Relaxed structures: P63/mmc Pr(0001) on Pnnm CaBr2(010)

12 cells of Pr(0001) on 5 of CaBr2(010), with [1-100] along [100]; the film is strained by +2.2% and −3.1% in the plane and +0.6% along its normal. The learned potential PET-MAD placed the film on the substrate, for up to three pairs of terminations. DFT then relaxed up to 6 Å on each side of the interface, with the rest of the substrate held and the rest of the film rigid, and the same atoms of each slab alone.

The interface (Br60Ca30Pr48), relaxed in r2SCAN+rVV10:
138
Lattice="0 6.5956 0 -21.6654 0 0 0 0 44.8" pbc="T T F"
Br -21.659 4.556 7.258
Br -17.326 4.556 7.258
Br -12.993 4.556 7.258
Br -8.66 4.556 7.258
Br -4.327 4.556 7.258
Ca -19.494 3.348 8.569
Ca -15.161 3.348 8.569
Ca -10.828 3.348 8.569
Ca -6.495 3.348 8.569
Ca -2.162 3.348 8.569
Br -21.661 1.597 9.531
Br -17.328 1.597 9.531
Br -12.995 1.597 9.531
Br -8.662 1.597 9.531
Br -4.329 1.597 9.531
Br -19.497 4.977 10.898
Br -15.164 4.977 10.898
Br -10.831 4.977 10.898
Br -6.498 4.977 10.898
Br -2.165 4.977 10.898
Ca -17.331 6.592 11.925
Ca -12.998 6.592 11.925
Ca -8.665 6.592 11.925
Ca -4.332 6.592 11.925
Ca 0.001 6.592 11.925
Br -19.499 1.485 13.117
Br -15.166 1.485 13.117
Br -10.833 1.485 13.117
Br -6.5 1.485 13.117
Br -2.167 1.485 13.117
Br -17.332 4.783 14.166
Br -12.999 4.783 14.166
Br -8.666 4.783 14.166
Br -4.333 4.783 14.166
Br 0 4.783 14.166
Ca -19.499 3.298 15.365
Ca -15.166 3.298 15.365
Ca -10.833 3.298 15.365
Ca -6.5 3.298 15.365
Ca -2.167 3.298 15.365
Br -17.332 1.812 16.565
Br -12.999 1.812 16.565
Br -8.666 1.812 16.565
Br -4.333 1.812 16.565
Br 0 1.812 16.565
Br -19.499 5.11 17.614
Br -15.166 5.11 17.614
Br -10.833 5.11 17.614
Br -6.5 5.11 17.614
Br -2.167 5.11 17.614
Ca -17.332 0 18.814
Ca -12.999 0 18.814
Ca -8.666 0 18.814
Ca -4.333 0 18.814
Ca 0 0 18.814
Br -19.499 1.485 20.013
Br -15.166 1.485 20.013
Br -10.833 1.485 20.013
Br -6.5 1.485 20.013
Br -2.167 1.485 20.013
Br -17.332 4.783 21.062
Br -12.999 4.783 21.062
Br -8.666 4.783 21.062
Br -4.333 4.783 21.062
Br 0 4.783 21.062
Ca -15.166 3.316 22.245
Ca -19.498 3.296 22.255
Ca -10.833 3.301 22.257
Ca -6.503 3.277 22.252
Ca -2.163 3.276 22.252
Br -21.66 1.768 23.426
Br -17.32 1.804 23.406
Br -13.009 1.811 23.411
Br -8.675 1.784 23.438
Br -4.333 1.751 23.42
Br -15.159 5.223 24.441
Br -2.081 5.028 24.549
Br -6.598 5.057 24.526
Br -19.414 5.164 24.472
Br -10.907 5.184 24.468
Ca -4.34 6.418 25.634
Ca -17.282 0.061 25.735
Ca -13.041 0.068 25.738
Ca -21.577 6.553 25.72
Ca -8.752 6.573 25.734
Br -6.413 1.719 26.744
Br -2.236 1.691 26.736
Br -19.468 1.962 26.673
Br -10.879 1.997 26.685
Br -15.167 2.103 26.691
Pr -2.497 3.917 28.92
Pr -16.944 3.83 28.991
Pr -13.311 3.824 28.985
Pr -6.085 3.917 28.956
Pr -20.578 3.893 29.054
Pr -9.682 3.894 29.066
Pr -18.856 0.338 29.232
Pr -15.14 0.316 29.201
Pr -11.417 0.336 29.231
Pr -4.298 0.521 29.209
Pr -7.802 0.411 29.307
Pr -0.798 0.415 29.302
Pr -20.529 1.743 32.026
Pr -16.93 1.718 31.964
Pr -13.325 1.715 31.962
Pr -9.729 1.735 32.028
Pr -6.102 1.799 32.003
Pr -2.492 1.81 31.993
Pr -15.123 4.995 32.02
Pr -4.281 5.086 32.022
Pr -18.745 5.022 32.062
Pr -11.504 5.018 32.057
Pr -7.851 5.029 32.09
Pr -0.731 5.033 32.08
Pr -18.724 0.434 35.109
Pr -15.113 0.434 35.109
Pr -11.502 0.434 35.109
Pr -7.891 0.434 35.109
Pr -4.28 0.434 35.109
Pr -0.669 0.434 35.109
Pr -20.529 3.732 35.109
Pr -16.919 3.732 35.109
Pr -13.308 3.732 35.109
Pr -9.697 3.732 35.109
Pr -6.086 3.732 35.109
Pr -2.475 3.732 35.109
Pr -18.732 2.616 37.907
Pr -15.121 2.616 37.907
Pr -11.51 2.616 37.907
Pr -7.899 2.616 37.907
Pr -4.289 2.616 37.907
Pr -0.678 2.616 37.907
Pr -20.538 5.914 37.907
Pr -16.927 5.914 37.907
Pr -13.316 5.914 37.907
Pr -9.705 5.914 37.907
Pr -6.094 5.914 37.907
Pr -2.483 5.914 37.907

The strained slab of P63/mmc Pr(0001) alone (Pr48), relaxed in r2SCAN+rVV10:
48
Lattice="0 6.5956 0 -21.6654 0 0 0 0 22.4" pbc="T T F"
Pr -18.774 0.391 6.813
Pr -15.129 0.432 6.791
Pr -11.561 0.436 6.806
Pr -7.941 0.381 6.811
Pr -4.292 0.419 6.785
Pr -0.728 0.433 6.816
Pr -20.55 3.721 6.788
Pr -16.986 3.744 6.819
Pr -13.364 3.693 6.805
Pr -9.717 3.717 6.79
Pr -6.155 3.747 6.81
Pr -2.537 3.686 6.81
Pr -16.936 1.633 9.649
Pr -6.103 1.63 9.641
Pr -11.527 4.936 9.644
Pr -0.695 4.93 9.649
Pr -13.338 1.641 9.66
Pr -2.509 1.637 9.663
Pr -20.542 1.654 9.656
Pr -9.709 1.653 9.653
Pr -18.77 4.941 9.666
Pr -15.135 4.949 9.653
Pr -7.936 4.94 9.665
Pr -4.305 4.946 9.652
Pr -18.54 0.233 12.741
Pr -14.929 0.233 12.741
Pr -11.318 0.233 12.741
Pr -7.707 0.233 12.741
Pr -4.096 0.233 12.741
Pr -0.486 0.233 12.741
Pr -20.346 3.531 12.741
Pr -16.735 3.531 12.741
Pr -13.124 3.531 12.741
Pr -9.513 3.531 12.741
Pr -5.902 3.531 12.741
Pr -2.291 3.531 12.741
Pr -18.548 2.415 15.538
Pr -14.938 2.415 15.538
Pr -11.327 2.415 15.538
Pr -7.716 2.415 15.538
Pr -4.105 2.415 15.538
Pr -0.494 2.415 15.538
Pr -20.354 5.713 15.538
Pr -16.743 5.713 15.538
Pr -13.132 5.713 15.538
Pr -9.521 5.713 15.538
Pr -5.91 5.713 15.538
Pr -2.299 5.713 15.538
